Relaxed surfaces of La5Ti3Al3O18 (P-1)

Miller indices refer to the conventional cell with roughly a = 9.4 Å, b = 9.4 Å, c = 9.4 Å, alpha = 80.5°, beta = 119.9°, gamma = 80.4°. A slab's termination, or an adsorbate's site, needn't be the most stable one. Unless it was free, the lattice is the bulk crystal's, which may come from another functional.

A (121) slab (18 Al, 30 La, 108 O and 18 Ti atoms), relaxed in r2SCAN:
174
Lattice="10.8591 0 0 -0.049 16.2778 0 0 0 27.2338" pbc="T T F"
O 9.844 6.333 7.831
O 9.808 1.548 7.892
La 9.171 4.001 7.874
O 3.826 6.456 7.873
O 9.339 12.555 7.915
La 9.824 14.823 7.886
O 1.145 15.298 7.906
La 1.322 1.359 7.971
O 6.879 4.077 7.953
O 1.234 4.218 7.971
La 4.584 4.297 7.958
La 1.498 6.561 8.049
O 3.519 2.147 8.224
O 5.417 0.072 9.423
O 8.07 15.097 9.379
Ti 9.49 6.869 9.534
O 5.602 13.365 9.519
O 0.169 8.107 9.6
Ti 9.675 12.033 9.554
Al 4.144 6.898 9.663
O 2.678 8.105 9.665
O 8.189 8.223 9.671
O 2.683 13.584 9.719
Al 1.465 14.974 9.736
O 2.502 0.325 9.834
Ti 4.208 1.348 9.751
Al 9.688 1.552 9.789
O 8.42 2.856 9.787
Al 6.885 3.973 9.829
Al 1.26 4.173 9.829
O 5.467 8.171 9.821
O 10.766 13.656 9.805
O 10.656 0 9.889
O 0.358 2.613 9.882
O 5.328 2.914 9.875
O 2.731 5.263 9.918
O 8.236 5.416 9.891
O 5.424 5.483 9.944
Al 1.448 9.465 9.925
Ti 6.752 9.515 9.879
O 0.11 10.766 9.899
O 8.124 10.939 9.939
Ti 6.38 14.931 9.911
O 2.73 10.84 10.018
O 5.427 10.834 10.025
Ti 3.981 12.349 9.954
O 0.035 5.433 10.136
La 6.856 6.758 11.55
O 3.796 1.712 11.644
La 9.516 15.003 11.648
O 9.559 1.471 11.691
O 1.563 3.851 11.707
O 6.914 4.098 11.69
La 9.46 4.05 11.722
La 4.168 4.209 11.685
La 1.373 6.8 11.73
O 3.965 6.963 11.671
O 9.475 7.059 11.731
O 1.362 9.266 11.71
O 6.883 9.381 11.721
La 4.081 9.509 11.699
La 9.512 9.476 11.708
La 6.81 12.131 11.739
La 1.336 12.385 11.664
O 4.103 12.424 11.739
O 9.351 12.481 11.661
O 6.848 14.623 11.677
O 1.256 14.87 11.668
La 1.312 1.267 11.789
O 2.703 10.929 13.348
O 0.012 5.477 13.397
O 5.512 5.54 13.36
O 5.509 10.934 13.416
O 0.017 10.977 13.371
O 0.039 0.025 13.508
Ti 4.074 1.281 13.518
O 2.823 5.368 13.544
O 8.182 10.84 13.54
Al 1.344 14.939 13.54
O 2.694 0.013 13.645
O 5.466 0.04 13.557
Al 9.478 1.332 13.578
Ti 1.348 4.136 13.647
Ti 6.813 4.06 13.587
O 8.251 5.437 13.565
O 5.467 8.183 13.589
Ti 1.392 9.525 13.649
Al 4.056 12.237 13.617
Al 9.486 12.237 13.617
Ti 6.72 14.95 13.585
O 8.194 16.187 13.558
O 5.338 2.829 13.689
O 10.769 2.759 13.669
Ti 4.087 6.915 13.716
Al 9.542 6.864 13.656
O 2.695 8.157 13.677
O 8.122 8.171 13.725
O 10.778 8.287 13.676
Al 6.768 9.535 13.694
O 10.789 13.634 13.694
O 8.149 2.719 13.837
O 2.603 13.54 13.818
O 2.649 2.656 13.874
O 5.41 13.546 13.886
O 8.095 13.497 13.863
La 6.85 6.929 15.445
O 9.545 1.138 15.503
La 6.788 1.397 15.504
La 3.993 3.987 15.549
O 1.247 4.099 15.544
La 9.56 4.146 15.512
O 6.598 4.346 15.527
O 9.461 6.726 15.543
O 4.009 12.05 15.495
La 1.302 12.343 15.494
La 4.031 14.965 15.535
La 9.459 14.998 15.525
O 1.229 15.093 15.513
O 6.75 15.208 15.524
O 4.196 1.234 15.563
O 4.365 6.484 15.589
La 9.455 9.472 15.586
O 6.857 9.605 15.566
O 1.264 9.852 15.556
O 9.62 11.993 15.573
La 6.776 12.089 15.57
La 1.305 1.439 15.684
O 8.126 2.763 17.098
O 2.685 13.64 17.209
O 5.382 13.634 17.216
O 2.737 2.714 17.29
O 10.784 2.78 17.343
O 5.43 2.934 17.316
O 8.364 8.197 17.345
Ti 1.732 9.543 17.323
Ti 4.131 12.125 17.28
O -0.012 13.536 17.294
O 8.002 13.708 17.335
Al 6.664 15.009 17.309
O 2.694 0.025 17.413
Al 6.901 4.023 17.405
Al 1.276 4.223 17.405
O 2.834 5.283 17.359
O 10.6 5.341 17.446
O 7.803 5.583 17.352
Al 9.332 6.645 17.445
O 5.66 7.872 17.399
O 8.205 10.818 17.429
Ti 1.36 14.96 17.354
Ti 3.953 6.848 17.483
Al 6.647 9.5 17.497
O 5.429 10.89 17.514
O 5.483 0.091 17.568
O 7.992 0.089 17.634
Al 4.017 1.299 17.57
O 10.782 16.252 17.563
Ti 9.53 1.328 17.7
O 2.511 11.109 17.714
Ti 9.296 12.442 17.68
O 2.744 8.125 17.81
O 0.042 9.377 17.855
O 4.642 6.05 19.01
La 6.663 1.635 19.185
La 3.577 3.9 19.275
O 6.927 3.978 19.263
O 1.282 4.119 19.281
O 9.212 6.649 19.342
La 6.839 6.837 19.263
O 6.967 9.176 19.328
La 9.147 9.651 19.348
O 9.632 11.919 19.319
O 4.335 1.741 19.361
O 9.176 1.864 19.403
La 9.849 4.195 19.36

A (10-1) slab (12 Al, 20 La, 72 O and 12 Ti atoms), relaxed in r2SCAN:
116
Lattice="9.3867 0 0 3.1372 8.8806 0 0 0 32.0668" pbc="T T F"
O 3.183 5.658 7.9
O 10.662 7.874 7.979
O 4.593 3.448 8.277
O 6.466 7.506 8.259
O 9.935 5.159 8.864
Ti 11.791 6.894 8.907
La 2.44 3.569 9.049
La 5.34 5.535 9.019
O 4.127 1.022 9.13
La 8.715 7.793 9.091
O 7.003 3.551 9.338
Ti 5.701 8.819 9.347
Al 5.473 2.374 9.383
O 4.01 7.826 9.383
Al 8.529 4.416 9.596
O 6.35 1.051 10.379
O 1.737 1.404 10.382
O 3.14 5.381 10.477
O 7.882 5.859 10.45
O 10.871 7.495 10.715
O 4.77 3.106 10.889
O 9.308 3.492 10.874
O 6.234 8.008 10.905
Ti 7.079 0.074 11.801
O 5.537 5.576 11.817
O 8.714 1.033 11.939
Al 0.829 2.214 11.896
La 3.92 7.804 11.92
O 2.314 3.389 12.007
La 7.051 3.352 12.033
La 10.233 5.525 11.989
Al 7.08 6.684 11.967
La 3.876 1.172 12.114
Ti 3.889 4.409 12.052
O 8.574 7.87 12.1
O 1.659 0.922 13.103
O 7.885 5.425 13.115
O 6.295 1.338 13.176
O 3.176 5.816 13.155
O 9.316 3.147 13.408
O 10.934 7.933 13.443
O 4.755 3.483 13.485
O 6.307 7.584 13.494
O 10.169 5.625 14.465
O 4.051 0.977 14.62
La 8.675 1.109 14.629
Al 2.404 0.026 14.661
Al 5.47 2.232 14.721
Ti 8.726 4.423 14.707
La 5.554 5.582 14.683
La 8.649 7.808 14.706
O 3.931 7.867 14.733
O 7.003 3.404 14.768
Ti 11.736 6.664 14.791
O 7.79 5.761 15.817
O 6.416 1.008 15.874
O 1.599 1.183 15.918
O 3.374 5.542 15.911
O 11.019 7.704 16.148
O 4.828 3.126 16.25
O 9.245 3.346 16.156
O 6.202 7.88 16.193
O 8.688 1.021 17.334
Ti 0.883 2.224 17.276
O 5.615 5.483 17.298
Al 7.149 6.655 17.346
La 3.97 1.079 17.361
La 7.064 3.306 17.384
Ti 3.893 4.465 17.36
La 3.943 7.778 17.438
O 8.567 7.91 17.447
Al 10.214 8.861 17.405
O 2.45 3.263 17.602
O 1.685 0.955 18.624
O 6.312 1.303 18.573
O 7.864 5.405 18.582
O 3.302 5.741 18.658
O 9.442 3.072 18.912
O 6.324 7.55 18.891
O 4.733 3.463 18.952
O 10.96 7.966 18.964
O 4.044 1.018 19.967
Ti 8.73 4.479 20.015
La 5.567 5.535 20.033
La 8.743 7.715 19.952
La 8.698 1.084 20.147
Al 5.539 2.203 20.1
La 2.386 3.362 20.078
O 10.304 5.498 20.06
O 3.905 7.855 20.127
Al 2.403 6.674 20.171
O 7.081 3.311 20.25
Ti 5.54 8.813 20.266
O 6.385 0.88 21.161
O 3.311 5.395 21.193
O 7.848 5.781 21.178
O 1.748 1.393 21.352
O 4.736 3.028 21.616
O 9.478 3.506 21.589
O 10.882 7.483 21.685
O 6.269 7.836 21.688
Al 4.089 4.471 22.471
Ti 6.917 0.069 22.719
O 8.609 1.062 22.684
O 5.616 5.336 22.729
Al 7.146 6.513 22.683
O 8.492 7.866 22.937
La 3.903 1.095 22.976
La 7.279 3.352 23.048
La 10.178 5.318 23.017
Ti 0.827 1.993 23.16
O 2.683 3.728 23.203
O 6.153 1.381 23.808
O 8.025 5.439 23.79
O 1.957 1.014 24.087
O 9.436 3.229 24.166
